Relaxed structures from a DFT study of Ir on Mo's site in free-standing monolayer 2H-MoS2

They can include metastable forms and reference structures, such as a clean host or a free molecule. Learned potentials proposed many of the starting structures, and made any amorphous part.

A slab (IrMo35S72, charge -1), relaxed in HSE06:
108
Lattice="18.902 0 0 -9.451 16.3696 0 0 0 19" pbc="T T F"
S -7.6 15.312 7.705
S -0.059 1.836 7.869
S 3.179 1.826 7.862
S 6.334 1.826 7.898
S 9.462 1.827 7.94
S -1.612 4.548 7.921
S 1.564 4.545 7.901
S 4.732 4.564 7.911
S 7.882 4.57 7.935
S -3.156 7.272 7.947
S -0.001 7.26 7.938
S 3.154 7.275 7.935
S 6.308 7.302 7.945
S -4.71 9.985 7.94
S -1.555 9.981 7.937
S 1.589 9.994 7.945
S -6.243 12.678 7.913
S -3.092 12.691 7.909
S 0.032 12.711 7.938
S -4.578 15.41 7.851
S -1.515 15.442 7.913
S 12.574 1.822 7.974
S 15.663 1.8 7.993
S 11.018 4.566 7.957
S 14.151 4.559 7.968
S 9.447 7.305 7.956
S 12.589 7.294 7.958
S 4.735 10.022 7.96
S 7.882 10.05 7.971
S 11.01 10.034 7.957
S 3.166 12.736 7.972
S 6.318 12.797 8.029
S 9.393 12.816 7.996
S 1.587 15.451 7.951
S 4.722 15.472 8.016
S 7.956 15.606 8.212
Ir 0.522 0.029 9.206
Mo 1.545 2.71 9.408
Mo 4.739 2.724 9.429
Mo -4.655 13.619 9.44
Mo -7.792 13.664 9.432
Mo -6.165 16.305 9.36
Mo -3.094 16.361 9.441
Mo 7.876 2.737 9.47
Mo 11.004 2.744 9.506
Mo 17.211 2.75 9.481
Mo 14.125 2.75 9.53
Mo -0.006 5.428 9.47
Mo 3.142 5.437 9.464
Mo -3.155 5.467 9.499
Mo 6.298 5.468 9.476
Mo 9.442 5.479 9.497
Mo 12.583 5.482 9.508
Mo -4.721 8.187 9.499
Mo -1.571 8.171 9.489
Mo 1.577 8.169 9.485
Mo 4.725 8.186 9.493
Mo 7.876 8.212 9.504
Mo 11.019 8.214 9.505
Mo -6.279 10.904 9.486
Mo -3.126 10.896 9.481
Mo 0.011 10.895 9.49
Mo 3.148 10.907 9.507
Mo 6.298 10.929 9.522
Mo 9.458 10.965 9.517
Mo -1.546 13.624 9.471
Mo 1.574 13.632 9.504
Mo 0.009 16.366 9.485
Mo 3.111 16.366 9.527
Mo 15.65 0.052 9.632
Mo 4.7 13.647 9.558
Mo 7.835 13.72 9.636
S -0.082 1.622 10.846
S 3.152 1.776 10.93
S -7.74 15.458 10.917
S 6.295 1.814 10.993
S 9.428 1.823 11.035
S -1.577 4.54 11.043
S 1.562 4.478 10.998
S 4.717 4.523 11.001
S 7.862 4.553 11.027
S 0.005 7.242 11.025
S 3.146 7.246 11.026
S -3.145 7.277 11.047
S 6.297 7.278 11.037
S 9.445 7.297 11.049
S -4.705 10.006 11.04
S -1.562 9.986 11.037
S 1.574 9.979 11.042
S -6.246 12.74 10.996
S -3.119 12.719 11.018
S 0 12.714 11.039
S -4.654 15.444 10.976
S -1.56 15.45 11.017
S 12.553 1.832 11.07
S 15.695 1.885 11.101
S 11.006 4.568 11.051
S 14.157 4.585 11.059
S 12.594 7.301 11.052
S 4.72 9.994 11.053
S 7.888 10.033 11.059
S 11.035 10.038 11.051
S 3.122 12.712 11.073
S 6.263 12.718 11.104
S 9.5 12.814 11.062
S 1.544 15.451 11.059
S 4.628 15.46 11.126
S 7.623 15.399 11.295

A slab (IrMo35S72, charge -1, net moment 2 μB), relaxed in HSE06:
108
Lattice="18.902 0 0 -9.451 16.3696 0 0 0 19" pbc="T T F"
S -0.029 2.004 7.741
S -7.728 15.342 7.741
S 3.177 1.834 7.822
S 1.585 4.63 7.834
S -4.647 15.427 7.834
S 6.327 1.82 7.869
S 9.468 1.818 7.908
S 12.606 1.808 7.938
S 11.032 4.545 7.922
S 14.169 4.535 7.927
S -1.604 4.603 7.872
S 4.74 4.569 7.869
S 7.889 4.554 7.9
S -3.161 7.287 7.906
S -0.004 7.308 7.885
S 3.159 7.307 7.888
S 6.309 7.29 7.908
S 9.452 7.281 7.922
S 12.596 7.272 7.922
S -4.721 9.989 7.906
S -1.571 10.006 7.9
S 1.58 10.018 7.906
S 4.726 10.018 7.923
S 7.869 10.013 7.938
S 11.012 10.003 7.927
S -6.267 12.678 7.873
S -3.124 12.711 7.885
S 0.015 12.728 7.906
S 3.158 12.736 7.939
S -1.543 15.451 7.888
S 1.588 15.453 7.922
S 15.734 1.759 7.963
S 9.391 12.746 7.962
S 6.303 12.755 7.989
S 4.747 15.45 7.989
S 7.99 15.526 8.171
Ir 0.425 0.244 9.138
Mo 1.567 2.801 9.339
Mo -6.24 16.325 9.339
Mo 4.732 2.732 9.391
Mo 7.879 2.728 9.438
Mo -1.608 2.797 9.414
Mo 0.002 5.485 9.416
Mo 3.154 5.476 9.415
Mo 6.302 5.459 9.438
Mo -1.577 8.194 9.448
Mo 1.575 8.195 9.442
Mo -3.143 10.907 9.448
Mo -7.833 13.579 9.414
Mo -4.699 13.629 9.416
Mo -1.566 13.635 9.442
Mo -3.131 16.363 9.415
Mo 11.026 2.728 9.471
Mo 14.172 2.725 9.488
Mo -3.154 5.476 9.455
Mo 9.452 5.457 9.462
Mo 12.601 5.457 9.471
Mo -4.725 8.185 9.463
Mo 4.724 8.188 9.455
Mo 7.875 8.184 9.471
Mo 11.026 8.184 9.471
Mo -6.286 10.9 9.455
Mo -0.001 10.912 9.455
Mo 3.141 10.909 9.473
Mo 6.284 10.9 9.493
Mo 9.446 10.91 9.488
Mo 1.567 13.635 9.473
Mo 4.7 13.626 9.526
Mo 0.002 16.366 9.455
Mo 3.131 16.361 9.492
Mo 7.836 13.614 9.603
Mo 6.257 16.347 9.605
S -0.015 1.8 10.836
S -7.898 15.457 10.836
S 3.129 1.806 10.887
S 1.577 4.547 10.947
S -4.723 15.461 10.947
S 6.282 1.817 10.96
S 9.437 1.818 11.002
S 12.591 1.822 11.032
S 15.78 1.855 11.041
S 4.715 4.532 10.96
S 7.865 4.541 10.993
S 11.022 4.548 11.015
S -1.559 4.579 10.984
S 14.182 4.559 11.018
S -3.145 7.285 11.006
S 0.003 7.278 10.985
S 3.145 7.269 10.987
S 6.293 7.263 11.002
S 9.45 7.27 11.015
S 12.604 7.277 11.016
S -4.714 10.003 11.006
S -1.575 10.003 11.001
S 1.563 9.994 11.007
S 4.707 9.983 11.023
S 7.874 9.993 11.032
S 11.039 10.002 11.018
S -6.265 12.73 10.984
S -3.146 12.733 10.985
S -0.014 12.726 11.007
S 3.113 12.71 11.041
S 9.497 12.738 11.041
S -1.583 15.458 10.987
S 1.549 15.453 11.023
S 6.247 12.678 11.086
S 4.651 15.44 11.086
S 7.663 15.337 11.259

A slab (IrMo35S72, charge -1), relaxed in HSE06:
108
Lattice="18.902 0 0 -9.451 16.3696 0 0 0 19" pbc="T T F"
S -1.574 4.521 7.942
S 1.574 4.522 7.941
S -6.274 12.729 7.948
S 0 12.717 7.949
S 6.274 12.73 7.948
S -4.66 15.447 7.928
S -1.555 15.449 7.947
S 1.556 15.449 7.947
S 4.66 15.446 7.929
S 3.207 1.838 7.951
S 6.327 1.821 7.954
S 9.451 1.822 7.951
S 12.575 1.821 7.955
S 15.694 1.837 7.952
S 4.735 4.57 7.954
S 7.88 4.559 7.953
S 11.022 4.559 7.953
S 14.167 4.569 7.954
S -3.146 7.27 7.951
S 0 7.251 7.959
S 3.147 7.27 7.951
S 6.304 7.29 7.952
S 9.451 7.292 7.953
S 12.599 7.29 7.952
S -4.717 10.001 7.951
S -1.57 9.99 7.951
S 1.571 9.99 7.951
S 4.717 10.001 7.952
S 7.875 10.023 7.955
S 11.027 10.022 7.955
S -3.134 12.72 7.952
S 3.134 12.72 7.953
S 9.451 12.76 7.963
S -7.777 15.474 7.965
S 7.776 15.474 7.965
S 0 1.601 8.092
Mo 3.306 0.045 9.5
Mo 15.595 0.045 9.501
Mo 1.655 2.729 9.5
Mo 7.888 2.737 9.499
Mo 11.014 2.737 9.5
Mo 17.247 2.729 9.5
Mo 4.759 2.751 9.499
Mo 14.143 2.751 9.5
Mo 0 5.422 9.5
Mo -3.141 5.457 9.5
Mo 3.142 5.457 9.499
Mo 6.308 5.475 9.499
Mo 9.451 5.472 9.499
Mo 12.594 5.475 9.5
Mo -4.721 8.186 9.5
Mo -1.574 8.174 9.499
Mo 1.575 8.174 9.499
Mo 4.721 8.186 9.5
Mo 7.876 8.203 9.5
Mo 11.026 8.203 9.5
Mo -6.287 10.917 9.5
Mo -3.14 10.903 9.499
Mo 0 10.9 9.5
Mo 3.14 10.903 9.5
Mo 6.287 10.917 9.5
Mo 9.451 10.934 9.5
Mo -7.821 13.641 9.5
Mo -4.699 13.638 9.499
Mo -1.562 13.632 9.499
Mo 1.562 13.632 9.5
Mo 4.699 13.638 9.5
Mo 7.821 13.641 9.5
Ir 9.451 16.029 9.501
Mo -3.115 16.354 9.499
Mo 0 16.366 9.5
Mo 3.115 16.354 9.5
S 0 1.601 10.909
S 3.208 1.838 11.048
S 6.327 1.821 11.044
S 9.451 1.822 11.048
S 12.575 1.821 11.045
S 15.694 1.837 11.049
S 4.736 4.57 11.045
S 7.88 4.559 11.045
S 11.022 4.559 11.046
S 14.167 4.57 11.045
S -3.146 7.27 11.048
S 0 7.252 11.04
S 3.147 7.27 11.048
S 6.304 7.29 11.047
S 9.451 7.292 11.046
S 12.599 7.29 11.047
S -4.717 10.001 11.048
S -1.57 9.99 11.048
S 1.57 9.99 11.049
S 4.717 10.001 11.048
S 7.875 10.022 11.045
S 11.027 10.022 11.045
S -3.134 12.72 11.046
S 0 12.717 11.05
S 3.133 12.72 11.047
S 9.451 12.76 11.037
S -7.776 15.474 11.035
S 7.776 15.474 11.035
S -1.573 4.522 11.058
S 1.574 4.522 11.058
S -6.274 12.73 11.052
S 6.274 12.729 11.052
S -4.66 15.447 11.071
S -1.556 15.449 11.052
S 1.555 15.449 11.052
S 4.659 15.446 11.072

A slab (IrMo35S72, charge -1), relaxed in HSE06:
108
Lattice="18.902 0 0 -9.451 16.3696 0 0 0 19" pbc="T T F"
S -0.027 2.005 7.744
S -7.727 15.343 7.743
S 3.178 1.835 7.827
S 1.585 4.632 7.835
S -4.646 15.426 7.834
S 6.327 1.82 7.868
S 9.469 1.817 7.906
S 12.606 1.807 7.937
S 11.032 4.545 7.921
S 14.169 4.531 7.928
S -1.603 4.591 7.88
S 4.74 4.569 7.868
S 7.889 4.555 7.898
S -3.162 7.282 7.907
S -0.007 7.306 7.885
S 3.158 7.308 7.886
S 6.309 7.291 7.906
S 9.452 7.281 7.921
S 12.596 7.272 7.921
S -4.726 9.99 7.907
S -1.574 10.004 7.899
S 1.578 10.017 7.904
S 4.725 10.019 7.92
S 7.868 10.014 7.937
S 11.008 10.005 7.928
S -6.276 12.686 7.88
S -3.127 12.71 7.885
S 0.013 12.727 7.904
S 3.157 12.735 7.936
S -1.543 15.45 7.886
S 1.589 15.452 7.92
S 15.736 1.762 7.966
S 9.394 12.747 7.966
S 6.304 12.756 7.989
S 4.748 15.45 7.989
S 8.011 15.539 8.195
Ir 0.465 0.267 9.16
Mo 1.565 2.808 9.344
Mo -6.235 16.321 9.343
Mo 4.735 2.733 9.392
Mo 7.88 2.728 9.436
Mo -1.607 2.786 9.425
Mo 0.003 5.484 9.418
Mo 3.156 5.478 9.414
Mo 6.302 5.46 9.437
Mo -1.579 8.192 9.447
Mo 1.573 8.194 9.441
Mo -3.146 10.906 9.447
Mo -7.841 13.585 9.425
Mo -4.7 13.629 9.417
Mo -1.568 13.634 9.44
Mo -3.128 16.363 9.414
Mo 11.026 2.727 9.469
Mo 14.169 2.722 9.491
Mo -3.155 5.47 9.457
Mo 9.452 5.457 9.46
Mo 12.6 5.457 9.471
Mo 4.723 8.189 9.453
Mo 7.875 8.185 9.47
Mo 11.026 8.184 9.47
Mo 14.175 8.184 9.462
Mo -6.291 10.902 9.456
Mo -0.003 10.911 9.452
Mo 3.14 10.909 9.47
Mo 6.283 10.9 9.492
Mo 9.442 10.91 9.491
Mo 1.566 13.634 9.47
Mo 4.698 13.625 9.525
Mo 0.003 16.365 9.452
Mo 3.13 16.361 9.492
Mo 7.834 13.62 9.607
Mo 6.261 16.344 9.607
S -0.004 1.816 10.856
S 3.133 1.808 10.889
S -7.879 15.458 10.856
S -4.716 15.461 10.95
S 6.285 1.817 10.959
S 9.437 1.817 11
S 12.588 1.82 11.033
S 15.776 1.854 11.046
S 4.716 4.534 10.959
S 7.866 4.541 10.991
S 11.021 4.548 11.014
S -1.559 4.575 10.986
S 1.581 4.554 10.95
S 14.179 4.556 11.02
S -3.146 7.282 11.006
S 0.002 7.279 10.985
S 3.145 7.271 10.985
S 6.292 7.264 11
S 9.449 7.27 11.014
S 12.603 7.276 11.016
S -4.717 10.004 11.006
S -1.577 10.002 11
S 1.561 9.994 11.005
S 4.705 9.984 11.021
S 7.87 9.991 11.033
S 11.035 10.001 11.019
S -6.268 12.732 10.986
S -3.146 12.731 10.984
S -0.015 12.724 11.004
S 3.111 12.709 11.04
S 9.495 12.736 11.045
S -1.581 15.457 10.985
S 1.548 15.452 11.021
S 6.243 12.676 11.086
S 4.648 15.438 11.086
S 7.664 15.338 11.257

A slab (IrMo35S72, charge -2, net moment 1 μB), relaxed in r2SCAN+rVV10:
108
Lattice="19.0338 0 0 -9.5169 16.4837 0 0 0 19" pbc="T T F"
S -7.742 15.482 7.723
S 6.372 1.835 7.936
S 3.183 1.884 7.921
S -4.743 10.057 7.946
S 11.104 10.071 7.938
S -6.3 12.781 7.883
S -3.14 12.8 7.927
S 9.465 12.842 7.932
S -4.689 15.558 7.879
S -1.561 15.557 7.944
S 9.536 1.828 7.97
S 12.709 1.823 8.014
S -1.578 4.561 8.019
S 1.579 4.609 7.971
S 4.762 4.6 7.954
S 7.941 4.584 7.956
S 11.118 4.573 7.979
S 14.292 4.557 8.011
S -3.164 7.314 7.982
S -0.003 7.321 7.986
S 3.166 7.337 7.961
S 6.345 7.334 7.954
S 9.521 7.327 7.956
S 12.699 7.316 7.968
S -1.578 10.06 7.962
S 1.58 10.069 7.968
S 4.741 10.073 7.964
S 7.918 10.08 7.953
S 0.007 12.809 7.963
S 3.155 12.814 7.987
S 6.294 12.815 7.988
S 1.584 15.559 7.985
S 4.73 15.557 8.027
S 15.884 1.804 8.089
S 7.896 15.547 8.123
S 0.055 1.763 8.16
Mo 3.226 0.015 9.374
Mo -7.899 13.74 9.366
Mo -4.737 13.73 9.447
Mo 4.786 2.749 9.488
Mo 7.941 2.748 9.507
Mo 11.104 2.745 9.541
Mo 3.171 5.519 9.521
Mo 6.351 5.503 9.507
Mo 9.521 5.5 9.516
Mo 12.694 5.498 9.539
Mo -4.754 8.246 9.521
Mo -1.586 8.247 9.533
Mo 1.586 8.248 9.528
Mo 4.755 8.244 9.515
Mo 7.932 8.249 9.507
Mo 11.106 8.248 9.507
Mo -6.33 10.987 9.483
Mo -3.165 10.985 9.503
Mo -0.005 10.983 9.523
Mo 3.156 10.978 9.531
Mo 6.322 10.977 9.524
Mo 9.523 10.997 9.49
Mo -1.582 13.728 9.504
Mo 1.567 13.724 9.538
Mo -3.15 16.47 9.483
Mo -0.007 16.475 9.524
Mo 14.272 2.744 9.588
Mo -1.556 2.81 9.635
Mo 1.684 2.83 9.554
Mo -3.168 5.507 9.56
Mo 0.005 5.509 9.559
Mo 4.714 13.714 9.568
Mo 7.868 13.664 9.567
Mo 3.137 16.469 9.568
Mo 6.25 16.411 9.651
Ir 18.478 0.24 9.825
S -8.095 15.691 10.76
S 3.223 1.787 11.027
S 6.355 1.819 11.046
S 11.111 10.092 11.046
S -3.187 12.826 11.044
S -6.357 12.863 10.989
S 9.574 12.851 11.021
S -4.784 15.566 10.993
S 9.503 1.829 11.078
S 12.665 1.83 11.119
S -1.586 4.644 11.148
S 1.622 4.629 11.12
S 4.772 4.575 11.055
S 7.931 4.581 11.063
S 11.096 4.588 11.085
S 14.269 4.597 11.114
S 0.004 7.349 11.096
S 3.181 7.337 11.079
S 6.351 7.33 11.064
S 9.519 7.338 11.063
S 12.685 7.344 11.076
S -3.178 7.352 11.095
S -4.761 10.092 11.06
S -1.595 10.083 11.078
S 1.574 10.069 11.086
S 4.748 10.057 11.081
S 7.946 10.081 11.058
S -0.024 12.811 11.081
S 3.13 12.789 11.105
S 6.297 12.76 11.118
S -1.604 15.556 11.064
S 1.54 15.552 11.103
S 15.838 1.841 11.164
S 0.057 1.978 11.22
S 4.65 15.521 11.164
S 7.737 15.421 11.277

A slab (IrMo35S72, charge -2, net moment 1 μB), relaxed in r2SCAN+rVV10:
108
Lattice="19.0338 0 0 -9.5169 16.4837 0 0 0 19" pbc="T T F"
S -7.736 15.512 7.74
S 7.737 15.513 7.741
S -6.267 12.771 7.831
S 6.267 12.771 7.831
S 9.517 12.799 7.824
S 6.339 1.846 7.932
S 9.517 1.838 7.924
S 12.695 1.846 7.932
S 4.746 4.587 7.941
S 7.926 4.578 7.925
S 11.107 4.578 7.925
S 14.287 4.587 7.941
S -3.155 7.316 7.925
S 0 7.311 7.943
S 3.155 7.316 7.925
S 6.334 7.317 7.91
S 9.517 7.318 7.903
S 12.7 7.317 7.91
S -4.729 10.05 7.888
S -1.573 10.06 7.908
S 1.574 10.06 7.908
S 4.73 10.05 7.888
S 7.918 10.059 7.871
S 11.116 10.058 7.871
S -3.136 12.808 7.887
S 0 12.814 7.902
S 3.137 12.808 7.887
S -4.688 15.568 7.869
S -1.569 15.571 7.909
S 1.569 15.571 7.909
S 4.688 15.568 7.869
S 3.139 1.883 7.965
S 15.895 1.884 7.965
S -1.564 4.552 7.998
S 1.564 4.552 7.998
S 0 1.625 8.229
Ir 9.518 15.866 9.167
Mo -7.836 13.713 9.345
Mo 7.837 13.714 9.345
Mo 3.285 0.016 9.43
Mo 15.748 0.017 9.43
Mo 7.928 8.247 9.447
Mo 11.106 8.247 9.447
Mo -6.322 10.978 9.423
Mo 6.322 10.978 9.423
Mo 9.517 10.99 9.399
Mo -4.728 13.722 9.425
Mo 4.729 13.723 9.425
Mo 9.517 -0.001 9.473
Mo 7.933 2.749 9.481
Mo 11.1 2.749 9.481
Mo 4.761 2.763 9.5
Mo 14.272 2.763 9.5
Mo -3.17 5.516 9.504
Mo 0 5.517 9.54
Mo 3.17 5.516 9.504
Mo 6.344 5.501 9.481
Mo 9.517 5.498 9.471
Mo 12.689 5.501 9.481
Mo -4.75 8.243 9.464
Mo 4.75 8.243 9.464
Mo -1.583 8.25 9.484
Mo 1.583 8.25 9.483
Mo -3.159 10.984 9.452
Mo 0 10.989 9.465
Mo 3.159 10.984 9.451
Mo -1.574 13.733 9.458
Mo 1.574 13.733 9.458
Mo -3.15 16.473 9.467
Mo 3.15 16.473 9.467
Mo -1.594 2.779 9.618
Mo 1.594 2.779 9.618
S 7.923 15.597 10.849
S 9.517 12.857 10.898
S -7.922 15.596 10.85
S 6.355 1.823 11.035
S 9.517 1.83 11.034
S 12.678 1.824 11.035
S 7.934 4.586 11.032
S 11.099 4.586 11.032
S 6.35 7.345 11.018
S 9.517 7.345 11.008
S 12.684 7.345 11.019
S -3.177 7.352 11.042
S 3.177 7.352 11.042
S -4.757 10.082 11.004
S -1.586 10.087 11.025
S 1.587 10.087 11.025
S 4.757 10.082 11.004
S 7.937 10.099 10.975
S 11.097 10.099 10.975
S -6.336 12.819 10.965
S -3.167 12.815 11.002
S 0 12.818 11.02
S 3.167 12.816 11.002
S 6.337 12.82 10.965
S -4.729 15.537 11.011
S 4.729 15.538 11.011
S -1.578 15.557 11.026
S 1.578 15.557 11.026
S 3.202 1.799 11.063
S 15.831 1.799 11.063
S -1.607 4.643 11.106
S 1.607 4.643 11.106
S 4.768 4.594 11.051
S 14.266 4.594 11.052
S 0 7.365 11.061
S 0 2.036 11.26

A slab (IrMo35S72, charge -2, net moment 3 μB), relaxed in r2SCAN+rVV10:
108
Lattice="19.0338 0 0 -9.5169 16.4837 0 0 0 19" pbc="T T F"
S 6.331 1.825 7.948
S 9.504 1.831 7.946
S 12.667 1.835 7.95
S 15.822 1.859 7.944
S -1.591 4.591 7.939
S 1.571 4.617 7.923
S 4.741 4.57 7.95
S 7.917 4.577 7.949
S 11.091 4.583 7.948
S 14.265 4.6 7.948
S -3.166 7.331 7.943
S 0 7.337 7.946
S 3.171 7.334 7.946
S 6.337 7.326 7.947
S 9.51 7.33 7.948
S 12.686 7.332 7.947
S -4.737 10.059 7.942
S -1.57 10.069 7.942
S 1.591 10.074 7.942
S 4.757 10.077 7.944
S 7.929 10.08 7.948
S 11.107 10.078 7.948
S -6.292 12.783 7.939
S -3.135 12.797 7.94
S 0.013 12.812 7.941
S 3.169 12.817 7.946
S 6.334 12.825 7.939
S -7.803 15.516 7.922
S -4.675 15.523 7.913
S -1.564 15.556 7.943
S 1.577 15.562 7.941
S 4.714 15.563 7.924
S -0.019 1.759 8.037
S 3.128 1.802 7.977
S 9.522 12.828 7.954
S 7.863 15.604 7.96
Mo 15.732 0.05 9.5
Mo 4.744 2.738 9.502
Mo 7.918 2.743 9.501
Mo 1.555 2.841 9.504
Mo 11.084 2.75 9.501
Mo 14.249 2.77 9.502
Mo 17.374 2.783 9.504
Mo -3.169 5.513 9.502
Mo -0.004 5.512 9.503
Mo 3.159 5.509 9.502
Mo 6.33 5.493 9.502
Mo 9.505 5.497 9.501
Mo 12.678 5.504 9.501
Mo -4.75 8.24 9.501
Mo -1.582 8.248 9.502
Mo 4.756 8.248 9.501
Mo 7.923 8.245 9.501
Mo 11.1 8.247 9.501
Mo 1.587 8.25 9.502
Mo -6.314 10.97 9.5
Mo -3.149 10.974 9.501
Mo 0.01 10.986 9.501
Mo 3.171 10.987 9.501
Mo 6.337 10.995 9.5
Mo 9.518 10.994 9.5
Mo -7.851 13.694 9.498
Mo -4.703 13.711 9.5
Mo -1.563 13.722 9.501
Mo 1.585 13.733 9.501
Mo 4.747 13.74 9.5
Mo 7.887 13.744 9.499
Ir 9.591 15.998 9.495
Mo -6.212 16.399 9.499
Mo -3.144 16.464 9.501
Mo 0.002 16.478 9.501
Mo 3.15 16.471 9.501
S -0.019 1.769 10.98
S 3.129 1.8 11.027
S 9.522 12.83 11.043
S 7.867 15.607 11.035
S 6.332 1.825 11.054
S 9.504 1.83 11.056
S 12.666 1.835 11.053
S 15.82 1.857 11.06
S -1.592 4.592 11.067
S 1.572 4.619 11.083
S 4.742 4.57 11.054
S 7.917 4.577 11.054
S 11.091 4.583 11.055
S 14.265 4.6 11.055
S -3.167 7.332 11.06
S 0 7.338 11.058
S 3.171 7.335 11.058
S 6.337 7.326 11.056
S 9.51 7.331 11.054
S 12.686 7.332 11.055
S -4.737 10.06 11.06
S -1.571 10.069 11.061
S 1.591 10.074 11.06
S 4.758 10.078 11.058
S 7.93 10.081 11.053
S 11.107 10.078 11.052
S -6.294 12.784 11.06
S -3.136 12.798 11.061
S 0.013 12.812 11.061
S 3.17 12.818 11.055
S 6.335 12.826 11.06
S -7.807 15.518 11.073
S -4.676 15.523 11.087
S -1.565 15.556 11.058
S 1.577 15.562 11.061
S 4.714 15.562 11.077

A slab (IrMo35S72, charge -2, net moment 1 μB), relaxed in HSE06:
108
Lattice="18.902 0 0 -9.451 16.3696 0 0 0 19" pbc="T T F"
S -7.673 15.381 7.721
S 6.333 1.825 7.936
S 3.171 1.878 7.922
S -4.708 9.988 7.944
S 11.026 10.011 7.94
S -6.251 12.697 7.881
S -3.116 12.712 7.926
S 9.39 12.771 7.944
S -4.646 15.45 7.877
S -1.547 15.45 7.943
S 9.472 1.819 7.969
S 12.619 1.812 8.014
S -1.563 4.52 8.015
S 11.042 4.545 7.978
S 14.193 4.525 8.009
S 1.573 4.578 7.968
S 4.733 4.576 7.954
S 7.889 4.558 7.955
S -3.141 7.26 7.979
S -0.001 7.267 7.983
S 3.147 7.29 7.96
S 6.304 7.29 7.955
S 9.456 7.283 7.956
S 12.611 7.269 7.966
S -1.565 9.989 7.959
S 1.569 9.998 7.967
S 4.709 10.007 7.965
S 7.866 10.019 7.956
S 0.007 12.72 7.961
S 3.129 12.725 7.987
S 6.249 12.731 7.999
S 4.682 15.448 8.029
S 1.569 15.452 7.985
S 15.771 1.788 8.09
S 7.804 15.441 8.117
S 0.068 1.715 8.174
Mo 3.225 0.02 9.368
Mo -7.831 13.646 9.365
Mo -4.699 13.635 9.44
Mo 4.76 2.738 9.48
Mo 7.89 2.734 9.498
Mo 11.027 2.73 9.533
Mo 1.679 2.813 9.547
Mo -3.142 5.464 9.548
Mo 0.006 5.467 9.547
Mo 3.153 5.486 9.512
Mo 6.312 5.471 9.499
Mo 9.457 5.467 9.508
Mo 12.606 5.463 9.529
Mo -4.719 8.188 9.51
Mo -1.574 8.188 9.522
Mo 1.576 8.19 9.519
Mo 4.724 8.19 9.507
Mo 7.88 8.198 9.5
Mo 11.03 8.197 9.498
Mo -6.283 10.913 9.475
Mo -3.141 10.908 9.493
Mo -0.005 10.906 9.513
Mo 3.132 10.902 9.524
Mo 6.278 10.902 9.519
Mo 9.456 10.931 9.485
Mo -1.569 13.633 9.495
Mo 1.553 13.628 9.53
Mo -3.121 16.358 9.474
Mo -0.008 16.364 9.516
Mo 14.171 2.727 9.58
Mo -1.545 2.778 9.621
Mo 4.67 13.619 9.563
Mo 7.804 13.595 9.569
Mo 6.186 16.3 9.648
Mo 3.106 16.357 9.562
Ir 18.349 0.189 9.823
S -8.024 15.59 10.749
S 3.213 1.778 11.01
S 6.316 1.81 11.029
S 4.742 4.551 11.038
S 7.879 4.554 11.046
S 6.31 7.284 11.048
S 9.455 7.292 11.047
S -4.726 10.021 11.042
S 7.893 10.017 11.045
S 11.036 10.029 11.03
S -3.161 12.736 11.027
S -6.304 12.773 10.978
S 9.505 12.775 11.009
S -1.59 15.449 11.048
S -4.739 15.459 10.981
S 9.439 1.82 11.062
S 12.574 1.821 11.103
S 15.73 1.831 11.145
S -1.571 4.602 11.126
S 1.614 4.6 11.105
S 11.02 4.561 11.068
S 14.172 4.568 11.095
S -3.153 7.297 11.074
S 0.004 7.294 11.076
S 3.16 7.29 11.063
S 12.598 7.296 11.057
S -1.584 10.01 11.06
S 1.561 9.997 11.069
S 4.713 9.988 11.066
S -0.026 12.72 11.064
S 3.101 12.698 11.092
S 6.246 12.672 11.101
S 1.523 15.444 11.087
S 0.063 1.942 11.185
S 4.598 15.411 11.153
S 7.646 15.309 11.279
